Relaxed point defects in Te6Bi3Sb (R3m)

Each is one defect in a periodic cell, named by the atoms that it adds and removes. Nearby atoms may have rearranged, and its site needn't be the most stable one. Unless it was free, the lattice is the bulk crystal's, which may come from another functional.

One Bi vacancy (Bi20Sb7Te42, charge -3), relaxed in r2SCAN+rVV10:
69
Lattice="-8.7311 -7.5614 0 2.1828 -11.3421 0 0 -2.5205 20.9062" pbc="T T T"
Te -4.417 -15.107 0.007
Te -6.538 -11.367 0.008
Te -2.187 -11.35 0.015
Te 2.177 -11.34 0.015
Te 0.019 -7.537 0.009
Te -2.177 -3.765 0.022
Bi -2.287 -13.808 2.12
Bi -4.363 -10.182 2.114
Bi 0.097 -10.027 2.11
Bi -6.639 -6.254 2.123
Bi -2.102 -6.26 2.113
Bi 0.007 -2.643 2.127
Te -6.551 -16.31 3.763
Te -4.434 -12.613 3.773
Te -0.018 -12.602 3.776
Te -6.55 -8.849 3.802
Te -2.162 -8.794 3.801
Te 0.026 -5.079 3.796
Te -4.407 -5.033 3.805
Te -6.543 -18.911 6.676
Te -4.358 -15.122 6.692
Te -6.534 -11.352 6.699
Te -2.169 -11.341 6.681
Te -4.349 -7.561 6.707
Te 0.019 -7.566 6.694
Te -2.164 -3.783 6.667
Sb -2.163 -13.875 8.342
Sb -0.017 -10.097 8.347
Sb 0.002 -2.502 8.336
Sb -4.376 -17.64 8.361
Sb -6.547 -13.862 8.372
Sb -4.359 -10.083 8.364
Sb -2.168 -6.293 8.355
Te -6.55 -16.379 10.333
Te -2.197 -16.372 10.325
Te -4.371 -12.592 10.332
Te -0.012 -12.601 10.333
Te -6.557 -8.816 10.324
Te -2.191 -8.815 10.324
Te -0.007 -5.043 10.334
Bi -6.558 -18.908 12.389
Bi -4.376 -15.139 12.381
Bi -6.544 -11.349 12.389
Bi -2.181 -11.349 12.389
Bi -4.372 -7.57 12.393
Bi 0.003 -7.557 12.393
Bi -2.189 -3.789 12.396
Te -4.387 -17.636 14.143
Te -6.567 -13.856 14.146
Te -2.203 -13.862 14.138
Te -4.383 -10.07 14.149
Te -0.013 -10.077 14.144
Te -2.201 -6.305 14.144
Te -0.018 -2.514 14.139
Te -6.545 -16.384 17.144
Te -2.166 -16.391 17.142
Te -4.356 -12.607 17.145
Te 0.01 -12.604 17.14
Te 0.016 -5.046 17.147
Te -6.531 -8.82 17.157
Te -2.172 -8.821 17.158
Bi -6.528 -18.912 18.887
Bi -4.359 -15.101 18.882
Bi 0.004 -15.116 18.858
Bi -0.019 -7.562 18.899
Bi -6.496 -11.431 18.966
Bi -2.121 -11.255 18.966
Bi -4.47 -7.545 18.985
Te -4.365 -10.078 20.904

One Sb vacancy (Bi21Sb6Te42, charge -3), relaxed in r2SCAN+rVV10:
69
Lattice="-8.7311 -7.5614 0 2.1828 -11.3421 0 0 -2.5205 20.9062" pbc="T T T"
Te -4.362 -15.112 0.012
Te -6.554 -11.338 0.014
Te -2.179 -11.347 0.026
Te 2.183 -11.342 0.022
Te -4.358 -7.563 0.013
Te 0.002 -7.571 0.014
Te -2.173 -3.784 0.024
Bi -6.551 -13.869 2.075
Bi -2.189 -13.874 2.096
Bi -4.355 -10.078 2.091
Bi -0.005 -10.083 2.086
Bi -6.545 -6.313 2.094
Bi -2.198 -6.299 2.095
Bi 0.013 -2.521 2.094
Te -6.559 -16.37 3.829
Te -4.389 -12.604 3.83
Te -0.013 -12.599 3.829
Te -6.55 -8.799 3.835
Te -2.203 -8.83 3.83
Te -4.371 -5.046 3.845
Te -0.005 -5.047 3.833
Te -6.549 -18.842 6.746
Te -2.225 -11.385 6.744
Te -2.109 -3.801 6.744
Te -4.318 -15.123 6.761
Te -6.552 -11.327 6.786
Te -4.338 -7.559 6.768
Te 0.001 -7.596 6.785
Sb -4.351 -17.529 8.35
Sb -2.235 -13.913 8.357
Sb -4.463 -10.116 8.367
Sb -0.018 -9.994 8.366
Sb -2.096 -6.371 8.355
Sb 0.094 -2.54 8.355
Te -4.377 -12.618 10.349
Te -6.565 -16.357 10.356
Te -0.004 -12.604 10.389
Te -6.547 -8.825 10.365
Te -2.178 -8.805 10.365
Te -4.375 -5.048 10.356
Te 0.04 -5.042 10.351
Bi -6.608 -18.816 12.309
Bi -2.243 -11.431 12.313
Bi -2.077 -3.794 12.296
Bi -4.344 -15.126 12.367
Bi -6.565 -11.339 12.379
Bi -4.371 -7.565 12.416
Bi -0.002 -7.577 12.387
Te -4.389 -17.635 14.14
Te -6.549 -13.858 14.136
Te -2.199 -13.867 14.13
Te -4.38 -10.075 14.141
Te -0.02 -10.068 14.137
Te -2.201 -6.296 14.143
Te -0.015 -2.518 14.126
Te -6.53 -16.386 17.111
Te -2.167 -16.382 17.114
Te -4.353 -12.605 17.113
Te 0.019 -12.611 17.109
Te -6.535 -8.82 17.116
Te -2.163 -8.825 17.123
Te 0.015 -5.053 17.115
Bi -6.55 -18.896 18.857
Bi -4.365 -15.129 18.854
Bi 0.007 -15.119 18.854
Bi -6.541 -11.34 18.854
Bi -2.178 -11.342 18.858
Bi -4.359 -7.558 18.853
Bi 0.013 -7.552 18.867

One Te vacancy (Bi21Sb7Te41, charge +2), relaxed in r2SCAN+rVV10:
69
Lattice="-8.7311 -7.5614 0 2.1828 -11.3421 0 0 -2.5205 20.9062" pbc="T T T"
Bi -6.55 -13.881 2.044
Bi -2.177 -13.867 2.045
Bi -4.383 -10.078 2.037
Bi -0.004 -10.088 2.022
Bi -6.559 -6.311 2.024
Bi -2.187 -6.307 2.036
Bi -0.004 -2.523 2.041
Te -6.566 -16.418 3.779
Te -4.385 -12.6 3.773
Te 0.009 -12.581 3.786
Te -6.589 -8.803 3.792
Te -2.198 -8.82 3.769
Te -4.38 -5.039 3.768
Te -0.014 -5.043 3.772
Te -4.293 -15.111 6.725
Te -6.543 -11.398 6.728
Te 0.014 -7.582 6.708
Te -4.353 -7.54 6.707
Te -2.143 -3.786 6.704
Te -2.213 -11.3 6.752
Sb -2.161 -6.297 8.252
Sb -6.495 -13.922 8.366
Sb -2.139 -13.782 8.382
Sb -4.438 -10.093 8.388
Sb -4.164 -17.509 8.457
Sb -0.193 -9.974 8.524
Sb 0.039 -2.753 8.479
Te -4.369 -12.602 10.345
Te -2.142 -8.819 10.289
Te -4.412 -5.099 10.261
Te -0.012 -4.98 10.267
Te -6.561 -16.346 10.381
Te -0.015 -12.616 10.379
Te -6.517 -8.825 10.404
Bi -6.543 -18.903 12.402
Bi -4.419 -15.109 12.42
Bi -2.169 -11.403 12.408
Bi -6.494 -11.312 12.416
Bi -2.135 -3.719 12.535
Bi -4.439 -7.554 12.551
Bi 0.036 -7.639 12.554
Te -4.425 -17.619 14.207
Te -6.543 -13.853 14.197
Te -2.199 -13.86 14.181
Te -4.361 -10.097 14.184
Te -0.02 -10.12 14.211
Te -2.183 -6.294 14.204
Te 0.013 -2.488 14.198
Te -6.54 -16.387 17.112
Te -2.166 -16.392 17.101
Te -4.346 -12.608 17.111
Te 0.013 -12.611 17.115
Te -6.531 -8.823 17.107
Te -2.169 -8.824 17.119
Te 0.017 -5.042 17.11
Bi -6.549 -18.9 18.849
Bi -4.363 -15.118 18.844
Bi 0.002 -15.128 18.839
Bi -6.538 -11.332 18.837
Bi -4.359 -7.554 18.844
Bi 0.004 -7.554 18.847
Bi -2.177 -11.34 18.853
Te -4.366 -17.643 20.896
Te -6.544 -13.869 20.891
Te -2.196 -13.864 20.893
Te -4.361 -10.083 20.89
Te 0.001 -10.08 20.885
Te -2.184 -6.302 20.895
Te 0.001 -2.522 20.888

One Te vacancy (Bi21Sb7Te41, charge -2), loosely relaxed in r2SCAN+rVV10:
69
Lattice="-8.7311 -7.5614 0 2.1828 -11.3421 0 0 -2.5205 20.9062" pbc="T T T"
Te -4.368 -15.109 0.009
Te -6.552 -11.325 0.004
Te -2.188 -11.328 0.015
Te 2.18 -11.33 0.009
Te -4.366 -7.535 0.009
Te -0.006 -7.549 0.015
Te -2.18 -3.762 0.011
Bi -6.537 -13.857 2.063
Bi -2.204 -13.861 2.075
Bi -4.382 -10.078 2.058
Bi -0.004 -10.082 2.069
Bi -6.551 -6.308 2.078
Bi -2.18 -6.285 2.073
Bi -0.007 -2.506 2.074
Te -6.564 -16.361 3.795
Te -4.385 -12.578 3.815
Te -0.03 -12.593 3.816
Te -6.563 -8.815 3.829
Te -2.214 -8.812 3.802
Te -4.381 -5.026 3.817
Te -0.007 -5.012 3.809
Te -0.083 -7.546 6.641
Te -6.538 -18.875 6.683
Te -4.373 -15.146 6.694
Te -2.2 -11.331 6.802
Te -4.377 -7.551 6.798
Te -2.17 -3.761 6.789
Te -6.485 -11.406 6.852
Sb -4.421 -17.623 8.209
Sb -6.709 -14.328 8.398
Sb -2.114 -13.73 8.417
Sb 0.091 -2.639 8.448
Sb -4.341 -10.201 8.473
Sb 0.467 -9.681 8.459
Sb -2.329 -6.249 8.565
Te 0.011 -12.544 10.323
Te 0.019 -5.082 10.313
Te -2.247 -16.365 10.354
Te -4.357 -12.651 10.39
Te -6.586 -8.816 10.394
Te -2.075 -8.785 10.372
Bi -4.959 -15.426 12.267
Bi -6.512 -11.287 12.342
Bi -4.222 -7.561 12.34
Bi -2.186 -11.477 12.374
Bi 0.35 -7.735 12.419
Bi -2.258 -3.78 12.37
Bi -6.533 -18.856 12.498
Te -2.204 -13.89 14.089
Te -4.363 -10.067 14.112
Te -2.172 -6.288 14.094
Te -0.028 -2.511 14.091
Te -4.36 -17.647 14.154
Te -6.501 -13.809 14.225
Te -0.023 -10.084 14.214
Te -6.53 -16.377 17.118
Te -2.161 -16.369 17.089
Te -4.336 -12.588 17.116
Te 0.004 -12.597 17.1
Te -6.539 -8.815 17.115
Te -2.175 -8.806 17.106
Te 0.011 -5.03 17.109
Bi -6.56 -18.894 18.848
Bi -4.348 -15.117 18.846
Bi -0.005 -15.105 18.845
Bi -2.172 -11.321 18.849
Bi -4.366 -7.542 18.842
Bi -6.537 -11.332 18.854
Bi 0.004 -7.549 18.851

One Te vacancy (Bi21Sb7Te41, charge -4), relaxed in r2SCAN+rVV10:
69
Lattice="-8.7311 -7.5614 0 2.1828 -11.3421 0 0 -2.5205 20.9062" pbc="T T T"
Bi -2.151 -13.881 1.991
Bi -6.532 -13.85 2.03
Bi -4.298 -10.141 1.954
Bi 0.024 -10.074 1.96
Bi -6.541 -6.333 2.004
Bi -2.21 -6.329 2.015
Bi 0.024 -2.539 2.008
Te -6.548 -16.394 3.742
Te 0.009 -12.586 3.734
Te -6.528 -8.841 3.731
Te -4.396 -12.592 3.775
Te -2.211 -8.823 3.761
Te -0.031 -5.066 3.755
Te -4.383 -5.025 3.758
Te -6.546 -11.382 6.75
Te -2.155 -11.371 6.749
Te -6.486 -18.945 6.767
Te -4.34 -15.133 6.757
Te -4.326 -7.551 6.781
Te 0.066 -7.597 6.763
Te -2.143 -3.783 6.765
Sb -4.325 -17.713 8.441
Sb -6.543 -13.88 8.406
Sb -2.165 -13.844 8.41
Sb 0.048 -2.579 8.418
Sb -4.247 -10.181 8.517
Sb 0.122 -9.99 8.506
Sb -2.286 -6.274 8.548
Te -2.197 -16.378 10.349
Te -2.177 -8.843 10.323
Te -6.528 -16.361 10.367
Te -4.341 -12.63 10.357
Te 0.008 -12.625 10.376
Te -6.524 -8.825 10.355
Te 0.033 -5.059 10.39
Bi -6.424 -18.863 12.415
Bi -2.149 -11.462 12.449
Bi -4.43 -7.539 12.45
Bi -2.233 -3.748 12.438
Bi -6.501 -11.516 12.573
Bi 0.13 -7.537 12.596
Te -4.353 -17.514 14.034
Te -2.228 -13.9 14.089
Te 0.011 -2.515 14.123
Te -4.334 -10.098 14.163
Te 0.037 -10.112 14.166
Te -2.217 -6.312 14.161
Bi -6.381 -13.988 14.453
Te 0.374 -5.237 16.575
Te -6.47 -16.441 17.049
Te -4.276 -12.632 17.045
Te -6.52 -8.825 17.044
Te -2.096 -16.408 17.053
Te 0.06 -12.669 17.066
Te -2.143 -8.859 17.06
Bi 0.187 -15.256 18.678
Bi -6.562 -11.384 18.66
Bi 0.052 -7.482 18.654
Bi -6.546 -18.95 18.811
Bi -4.3 -15.142 18.795
Bi -2.109 -11.373 18.822
Bi -4.336 -7.581 18.805
Te -6.537 -13.876 20.831
Te -2.131 -13.895 20.844
Te -4.383 -10.116 20.818
Te 0.01 -10.036 20.831
Te -4.344 -17.651 20.857
Te -2.194 -6.308 20.885
Te -0.001 -2.533 20.889

One Te vacancy (Bi21Sb7Te41, charge -1, atomic moments summing to 0.6 μB), loosely relaxed in r2SCAN+rVV10:
69
Lattice="-8.7311 -7.5614 0 2.1828 -11.3421 0 0 -2.5205 20.9062" pbc="T T T"
Te -4.374 -15.12 0
Te -6.564 -11.334 0.001
Te -2.2 -11.337 0.01
Te 2.18 -11.338 0.01
Te -4.373 -7.552 0.011
Te -0.01 -7.553 0.003
Te -2.187 -3.78 0.013
Bi -6.546 -13.857 2.053
Bi -2.204 -13.865 2.073
Bi -4.389 -10.087 2.065
Bi -0.01 -10.077 2.064
Bi -6.549 -6.309 2.071
Bi -2.182 -6.296 2.069
Bi -0.016 -2.512 2.073
Te -6.565 -16.37 3.787
Te -4.396 -12.597 3.808
Te -0.035 -12.593 3.812
Te -6.577 -8.818 3.823
Te -2.214 -8.823 3.807
Te -4.382 -5.033 3.814
Te -0.01 -5.032 3.807
Te -6.534 -18.861 6.721
Te -4.379 -15.173 6.714
Te -0.046 -7.577 6.67
Te -2.209 -11.345 6.808
Te -4.375 -7.558 6.805
Te -2.158 -3.779 6.784
Te -6.51 -11.417 6.853
Sb -4.42 -17.626 8.287
Sb -6.655 -14.302 8.4
Sb -2.148 -13.729 8.424
Sb -4.34 -10.183 8.429
Sb 0.071 -2.618 8.431
Sb 0.544 -9.675 8.534
Sb -2.281 -6.259 8.512
Te 0.002 -12.553 10.336
Te 0.019 -5.066 10.331
Te -4.381 -12.654 10.379
Te -6.578 -8.821 10.411
Te -2.117 -8.816 10.372
Te -4.388 -5.05 10.354
Bi -2.206 -11.419 12.334
Bi -4.273 -7.6 12.316
Bi -2.175 -3.74 12.261
Bi -6.481 -18.698 12.391
Bi -4.589 -15.294 12.414
Bi -6.549 -11.296 12.386
Bi 0.086 -7.66 12.513
Te -2.259 -13.942 14.029
Te -0.052 -2.42 14.038
Te -4.371 -10.088 14.116
Te -2.127 -6.303 14.076
Te -4.31 -17.68 14.197
Te -6.543 -13.849 14.21
Te -0.034 -10.122 14.198
Te -6.539 -16.383 17.108
Te -2.16 -16.379 17.108
Te -4.349 -12.598 17.111
Te -0.011 -12.611 17.112
Te -6.543 -8.823 17.111
Te -2.185 -8.812 17.103
Te 0.012 -5.02 17.101
Bi -6.556 -18.89 18.845
Bi -4.364 -15.111 18.849
Bi -2.184 -11.323 18.85
Bi -4.37 -7.552 18.848
Bi -0.006 -7.546 18.834
Bi 0.001 -15.112 18.857
Bi -6.542 -11.327 18.85

One Te vacancy (Bi21Sb7Te41, charge -3, atomic moments summing to 0.7 μB), loosely relaxed in r2SCAN+rVV10:
69
Lattice="-8.7311 -7.5614 0 2.1828 -11.3421 0 0 -2.5205 20.9062" pbc="T T T"
Bi -6.507 -13.871 2.015
Bi -2.141 -13.902 1.982
Bi -4.308 -10.129 1.982
Bi 0.048 -10.101 1.982
Bi -6.525 -6.336 1.998
Bi -2.16 -6.327 1.996
Bi 0.035 -2.55 2.007
Te -6.523 -16.408 3.747
Te 0.022 -12.61 3.738
Te -6.512 -8.851 3.739
Te -2.164 -8.838 3.747
Te -4.348 -5.053 3.743
Te -4.344 -12.619 3.756
Te 0.007 -5.068 3.756
Te -6.496 -18.942 6.771
Te -4.342 -15.132 6.758
Te -6.54 -11.38 6.758
Te -2.167 -11.359 6.769
Te -4.325 -7.558 6.782
Te 0.06 -7.591 6.774
Te -2.15 -3.779 6.766
Sb -4.325 -17.711 8.431
Sb -6.548 -13.878 8.411
Sb -2.172 -13.842 8.408
Sb 0.03 -2.564 8.418
Sb -4.265 -10.192 8.532
Sb 0.118 -9.98 8.522
Sb -2.29 -6.274 8.551
Te -2.206 -16.375 10.347
Te -2.185 -8.833 10.337
Te -6.524 -16.353 10.377
Te -4.349 -12.634 10.368
Te 0.001 -12.619 10.374
Te -6.541 -8.814 10.361
Te 0.021 -5.052 10.391
Bi -6.447 -18.86 12.42
Bi -2.167 -11.454 12.448
Bi -4.447 -7.519 12.448
Bi -2.25 -3.744 12.425
Bi -6.519 -11.482 12.559
Bi 0.102 -7.535 12.568
Te -4.378 -17.523 14.061
Te -2.249 -13.895 14.09
Te 0.001 -2.519 14.121
Te -4.341 -10.084 14.157
Te 0.023 -10.103 14.161
Te -2.219 -6.303 14.154
Bi -6.495 -13.918 14.517
Te 0.238 -5.165 16.767
Te -6.476 -16.455 17.031
Te -2.134 -16.409 17.019
Te -4.266 -12.631 17.027
Te 0.052 -12.643 17.019
Te -2.131 -8.853 17.042
Te -6.496 -8.835 17.016
Bi 0.078 -15.179 18.692
Bi -6.482 -11.364 18.694
Bi 0.075 -7.575 18.708
Bi -6.521 -18.979 18.782
Bi -4.316 -15.15 18.783
Bi -2.104 -11.357 18.797
Bi -4.327 -7.579 18.78
Te -4.33 -17.668 20.842
Te -6.508 -13.891 20.835
Te -2.111 -13.903 20.813
Te -8.696 -10.128 20.843
Te -4.338 -10.116 20.819
Te 0.045 -10.079 20.827
Te -2.147 -6.318 20.837

One interstitial Bi atom (Bi22Sb7Te42, charge +1), loosely relaxed in r2SCAN+rVV10:
71
Lattice="-8.7311 -7.5614 0 2.1828 -11.3421 0 0 -2.5205 20.9062" pbc="T T T"
Te -4.38 -15.127 0.049
Te -6.598 -11.333 0.08
Te -2.219 -11.333 0.076
Te 2.14 -11.31 0.097
Te -4.392 -7.558 0.071
Te -0.014 -7.556 0.051
Te -2.181 -3.802 0.057
Bi -6.569 -13.883 2.082
Bi -2.169 -13.869 2.105
Bi -4.399 -10.104 2.141
Bi -0.02 -10.087 2.099
Bi -6.57 -6.291 2.133
Bi -2.189 -6.323 2.113
Bi -0.02 -2.529 2.102
Te -6.575 -16.375 3.836
Te -4.378 -12.627 3.822
Te -0.03 -12.594 3.833
Te -6.586 -8.814 3.843
Te -2.211 -8.831 3.834
Te -0.014 -5.054 3.815
Te -4.377 -5.039 3.837
Te -4.253 -15.167 6.518
Te -6.482 -11.354 6.53
Te 0.061 -7.614 6.529
Te -2.1 -3.818 6.546
Te -6.505 -18.913 6.565
Te -2.125 -11.349 6.556
Te -4.306 -7.583 6.554
Sb -4.281 -17.661 8.165
Sb -6.503 -13.856 8.172
Sb -2.13 -13.914 8.174
Sb -4.314 -10.111 8.197
Sb 0.027 -10.101 8.183
Sb -2.111 -6.327 8.189
Sb 0.041 -2.548 8.186
Te 0.14 -5.113 10.042
Te -4.271 -12.643 10.094
Te -6.52 -8.836 10.136
Te -2.179 -8.846 10.121
Te -4.302 -5.015 10.117
Te -6.507 -16.397 10.155
Te 0.045 -12.614 10.156
Bi -6.382 -11.415 12.081
Bi -4.39 -7.551 12.147
Bi 0.066 -7.648 12.125
Bi -2.005 -3.821 12.051
Bi -6.497 -18.904 12.162
Bi -4.375 -15.177 12.188
Bi -2.132 -11.306 12.205
Te -6.602 -13.908 13.884
Te -8.521 -10.118 13.861
Te -4.342 -10.002 13.895
Te -2.149 -6.429 13.904
Te -4.349 -17.638 13.968
Te 0.038 -10.105 13.961
Te -2.945 -13.43 14.286
Bi -0.493 -14.817 15.005
Te -6.534 -16.378 17.145
Te -2.193 -8.842 17.145
Te -0.018 -12.568 17.248
Te -6.538 -8.834 17.163
Te -0.016 -5.026 17.193
Te -2.239 -16.391 17.258
Te -4.464 -12.55 17.256
Bi -6.479 -18.853 18.93
Bi -4.369 -7.633 18.929
Bi -0.024 -7.579 18.881
Bi -4.455 -15.076 18.958
Bi -0.026 -15.123 19.021
Bi -6.615 -11.312 18.967
Bi -2.26 -11.3 18.968

One interstitial Bi atom (Bi22Sb7Te42, charge +3), relaxed in r2SCAN+rVV10:
71
Lattice="-8.7311 -7.5614 0 2.1828 -11.3421 0 0 -2.5205 20.9062" pbc="T T T"
Te -6.518 -18.884 0.127
Te -4.336 -15.117 0.086
Te -6.572 -11.316 0.088
Te -2.212 -11.325 0.13
Te -4.362 -7.555 0.085
Te -0.008 -7.586 0.09
Te -2.175 -3.809 0.128
Bi -6.54 -13.866 2.093
Bi -2.17 -13.875 2.165
Bi -4.416 -10.095 2.202
Bi 0.003 -10.096 2.169
Bi -6.541 -6.267 2.206
Bi -2.15 -6.338 2.192
Bi -0.01 -2.511 2.166
Te -6.554 -16.353 3.875
Te -4.384 -12.61 3.87
Te -0.023 -12.603 3.893
Te -6.583 -8.801 3.912
Te -2.2 -8.842 3.894
Te -4.354 -5.037 3.901
Te 0.015 -5.048 3.858
Te -6.56 -18.902 6.638
Te -4.326 -15.153 6.635
Te 0.017 -7.551 6.644
Te -6.526 -11.347 6.673
Te -2.183 -11.336 6.683
Te -4.363 -7.592 6.668
Te -2.144 -3.785 6.654
Sb -4.37 -17.7 8.259
Sb -6.489 -13.854 8.26
Sb -2.164 -13.878 8.301
Sb -0.041 -10.049 8.275
Sb -2.178 -6.298 8.298
Sb -0.005 -2.508 8.297
Sb -4.368 -10.085 8.376
Te -0.016 -12.571 10.236
Te -4.397 -5.057 10.234
Te 0.025 -5.051 10.231
Te -6.558 -16.385 10.289
Te -4.342 -12.629 10.275
Te -6.578 -8.828 10.285
Te -2.185 -8.791 10.271
Bi -2.185 -3.795 11.98
Bi -6.596 -18.829 12.297
Bi -4.423 -15.207 12.299
Bi -6.447 -11.448 12.271
Bi -2.155 -11.222 12.294
Bi -4.505 -7.618 12.293
Bi 0.089 -7.575 12.3
Te -2.216 -6.347 13.939
Te 0.054 -2.508 13.935
Te -2.257 -13.811 13.96
Te -4.422 -17.654 14.096
Te -6.532 -13.879 14.091
Te -4.391 -10.085 14.067
Te -0.015 -10.044 14.097
Bi -0.001 -15.109 15.605
Te -6.53 -16.377 17.206
Te -4.378 -12.589 17.187
Te -2.169 -8.852 17.175
Te -6.497 -8.811 17.176
Te -2.22 -16.392 17.339
Te 0.025 -12.556 17.349
Te 0.048 -5.086 17.327
Bi -6.413 -18.85 18.978
Bi -4.458 -15.032 18.997
Bi -6.493 -11.269 18.961
Bi -2.268 -11.326 18.97
Bi -0.024 -7.682 18.979
Bi -4.32 -7.636 18.963
Bi 0.004 -15.115 19.266

One interstitial Bi atom (Bi22Sb7Te42, charge +5), loosely relaxed in r2SCAN+rVV10:
71
Lattice="-8.7311 -7.5614 0 2.1828 -11.3421 0 0 -2.5205 20.9062" pbc="T T T"
Bi -6.407 -13.991 1.892
Bi -6.768 -6.464 1.948
Bi -2.253 -6.44 1.888
Bi -0.118 -2.504 1.947
Bi -2.185 -13.741 1.961
Bi -4.446 -10.117 2.038
Bi -0.103 -10.082 2.012
Te -4.46 -5.039 3.616
Te -6.651 -16.431 3.709
Te -4.4 -12.637 3.748
Te -6.689 -8.895 3.734
Te -0.036 -5.076 3.688
Te -0.064 -12.58 3.758
Te -2.272 -8.839 3.767
Te -1.081 -4.11 6.123
Bi -3.931 -4.75 6.49
Te -4.571 -7.682 6.644
Te -6.56 -18.909 6.78
Te -4.654 -15.161 6.757
Te -6.343 -11.269 6.86
Te -2.148 -11.279 6.874
Te 0.123 -7.638 6.862
Sb 0.262 -2.421 8.411
Sb -4.503 -17.639 8.478
Sb 0.057 -10.094 8.495
Sb -6.54 -13.83 8.592
Sb -4.277 -9.977 8.56
Sb -1.808 -6.408 8.64
Sb -2.232 -13.54 8.761
Te -0.039 -12.612 10.436
Te -4.348 -12.53 10.431
Te -6.6 -8.851 10.385
Te -2.098 -8.695 10.417
Te -2.203 -16.39 10.45
Te -6.539 -16.347 10.455
Te 0.028 -5.025 10.452
Bi -4.325 -15.148 12.474
Bi -4.34 -7.464 12.541
Bi -2.234 -3.769 12.483
Bi -6.546 -18.856 12.59
Bi 0.048 -7.499 12.588
Bi -6.544 -11.259 12.736
Bi -2.134 -11.327 12.658
Te -4.383 -17.614 14.261
Te -6.509 -13.839 14.27
Te -2.194 -13.85 14.26
Te -4.359 -10.026 14.322
Te 0.019 -10.047 14.303
Te -2.218 -6.259 14.263
Te -0.076 -2.49 14.288
Te -6.576 -16.394 17.079
Te -2.246 -16.402 17.078
Te -4.399 -12.634 17.099
Te -0.048 -12.632 17.084
Te -6.586 -8.859 17.057
Te -2.172 -8.859 17.057
Te -0.045 -5.079 17.07
Bi -6.58 -18.91 18.745
Bi -4.35 -7.628 18.721
Bi -0.095 -15.177 18.775
Bi -4.44 -15.124 18.84
Bi -6.607 -11.391 18.784
Bi -2.213 -11.351 18.799
Bi -0.026 -7.562 18.834
Te -2.254 -13.879 20.845
Te -2.267 -6.341 20.826
Te -4.41 -17.695 20.89
Te -6.612 -13.882 20.857
Te 2.104 -13.879 20.867
Te -4.433 -10.101 20.863
Te -0.048 -10.106 20.866

One interstitial Bi atom (Bi22Sb7Te42, charge -1), loosely relaxed in r2SCAN+rVV10:
71
Lattice="-8.7311 -7.5614 0 2.1828 -11.3421 0 0 -2.5205 20.9062" pbc="T T T"
Bi -2.061 -13.864 1.825
Bi -6.484 -6.402 1.819
Bi -2.037 -6.361 1.839
Bi -6.443 -13.903 1.898
Bi 0.059 -10.169 1.885
Bi -4.254 -10.083 1.883
Bi 0.086 -2.573 1.967
Te -4.247 -5.106 3.469
Te -6.491 -16.519 3.551
Te -4.215 -12.566 3.566
Te -2.101 -8.836 3.642
Te 0.052 -12.641 3.673
Te -6.458 -8.856 3.663
Te 0.075 -5.101 3.665
Te -5.683 -14.373 6.034
Bi -3.277 -15.762 6.497
Te -6.525 -18.862 6.892
Te -2.177 -11.396 6.898
Te -6.649 -11.195 7.008
Te -4.342 -7.731 6.959
Te -0.206 -7.528 6.99
Te -2.009 -3.737 6.969
Sb -4.323 -17.702 8.52
Sb -2.086 -13.9 8.502
Sb -6.777 -13.767 8.575
Sb -0.041 -10.1 8.622
Sb -2.274 -6.338 8.645
Sb 0.035 -2.383 8.637
Sb -4.355 -10.181 8.669
Te -6.543 -16.382 10.478
Te -4.391 -12.699 10.505
Te -2.196 -8.82 10.525
Te -2.225 -16.372 10.581
Te 0.013 -12.517 10.605
Te -6.49 -8.88 10.625
Te -0.097 -4.997 10.575
Bi -6.586 -18.903 12.522
Bi -6.552 -11.352 12.525
Bi -2.228 -11.388 12.539
Bi 0.041 -7.559 12.547
Bi -4.372 -15.176 12.559
Bi -4.375 -7.538 12.59
Bi -2.207 -3.796 12.572
Te -4.372 -17.662 14.318
Te -6.556 -13.9 14.296
Te -2.226 -13.858 14.305
Te -4.389 -10.09 14.284
Te -0.044 -10.094 14.262
Te -2.153 -6.293 14.299
Te -0.004 -2.515 14.273
Te -6.472 -16.443 16.996
Te -2.119 -16.395 16.993
Te -4.289 -12.631 17.005
Te 0.091 -12.639 16.982
Te -6.455 -8.857 17.01
Te -2.103 -8.824 16.989
Te 0.092 -5.079 17.009
Bi -6.474 -18.938 18.727
Bi -4.31 -15.153 18.728
Bi 0.067 -15.148 18.706
Bi -6.47 -11.371 18.734
Bi -2.096 -11.349 18.702
Bi -4.282 -7.576 18.725
Bi 0.081 -7.586 18.735
Te -2.134 -13.888 20.718
Te -4.255 -10.093 20.717
Te -4.29 -17.676 20.774
Te -6.483 -13.893 20.802
Te -8.675 -10.155 20.772
Te 0.123 -10.14 20.76
Te -2.072 -6.33 20.757
